Relaxed structures: Bi2Te3 on SnSe

In the stack, the two sheets are strained by up to about 3% to share a cell.

The stack (Bi24Se22Sn22Te36), relaxed in r2SCAN+rVV10:
104
Lattice="13.2068 0 0 -3.8414 15.3235 0 0 0 27.8101" pbc="T T F"
Sn 2.636 1.235 6.945
Sn 11.895 2.633 7.003
Sn 7.945 4.031 7.01
Sn 3.993 5.421 6.975
Sn 0.034 6.818 7.012
Sn 9.3 8.213 7.02
Sn 5.346 9.609 7.018
Sn 1.388 10.997 7.005
Sn -2.555 12.389 6.979
Sn 6.702 13.775 7.011
Sn 2.747 15.175 6.993
Se 1.364 4.34 7.228
Se 10.619 5.726 7.226
Se 2.721 8.515 7.167
Se -1.234 9.898 7.156
Se 4.081 12.69 7.206
Se 0.125 14.077 7.194
Se 0.014 0.157 7.271
Se 9.276 1.549 7.266
Se 5.324 2.944 7.271
Se 6.668 7.123 7.281
Se 8.028 11.296 7.271
Se 2.673 1.527 9.616
Se 6.614 0.141 9.683
Se 11.924 2.94 9.691
Se 7.971 4.329 9.697
Se 4.017 5.711 9.654
Se 0.062 7.113 9.705
Se 9.333 8.503 9.712
Se 5.362 9.898 9.713
Se 1.415 11.283 9.706
Se -2.523 12.673 9.666
Se 6.72 14.078 9.706
Sn 1.351 4.015 9.913
Sn 10.609 5.436 9.921
Sn 2.695 8.201 9.858
Sn -1.249 9.63 9.863
Sn 4.033 12.389 9.9
Sn 0.09 13.799 9.896
Sn 9.238 1.247 9.955
Sn 5.288 2.633 9.958
Sn 6.641 6.81 9.965
Sn 7.996 10.988 9.962
Sn 9.349 15.164 9.96
Te 11.314 1.442 13.256
Te 2.506 1.451 13.276
Te 6.925 1.47 13.263
Te 0.447 5.293 13.266
Te 4.868 5.281 13.265
Te 9.243 5.285 13.271
Te -1.624 9.098 13.293
Te 2.796 9.137 13.284
Te 7.198 9.121 13.258
Te 0.747 12.943 13.283
Te 5.143 12.947 13.273
Te 9.521 12.952 13.269
Bi 0.286 0.167 14.987
Bi 4.701 0.175 14.983
Bi 9.116 0.181 14.981
Bi 2.631 3.995 14.984
Bi 7.033 3.997 14.981
Bi 11.443 4.002 14.979
Bi 0.578 7.826 15.004
Bi 4.988 7.827 14.977
Bi 9.368 7.828 14.991
Bi -1.487 11.67 14.993
Bi 2.936 11.666 15.005
Bi 7.326 11.663 14.981
Te 0.405 2.729 17.025
Te 4.798 2.721 17.03
Te 9.214 2.722 17.039
Te 11.55 6.547 17.022
Te 2.746 6.557 17.028
Te 7.137 6.554 17.04
Te 0.678 10.391 17.029
Te 5.089 10.384 17.041
Te 9.493 10.385 17.028
Te -1.373 14.214 17.019
Te 3.026 14.227 17.046
Te 7.427 14.22 17.038
Bi 2.576 1.449 19.085
Bi 6.976 1.438 19.076
Bi 11.372 1.444 19.077
Bi 0.511 5.277 19.08
Bi 4.921 5.278 19.079
Bi 9.313 5.273 19.084
Bi -1.552 9.11 19.084
Bi 2.854 9.109 19.079
Bi 7.254 9.106 19.08
Bi 0.793 12.938 19.078
Bi 5.192 12.937 19.077
Bi 9.593 12.939 19.087
Te 0.357 0.16 20.78
Te 4.757 0.161 20.782
Te 9.161 0.164 20.781
Te 2.696 3.99 20.779
Te 7.098 3.997 20.78
Te 11.501 3.995 20.779
Te 0.637 7.823 20.78
Te 5.037 7.825 20.78
Te 9.441 7.825 20.78
Te -1.425 11.652 20.781
Te 2.976 11.655 20.781
Te 7.382 11.656 20.781
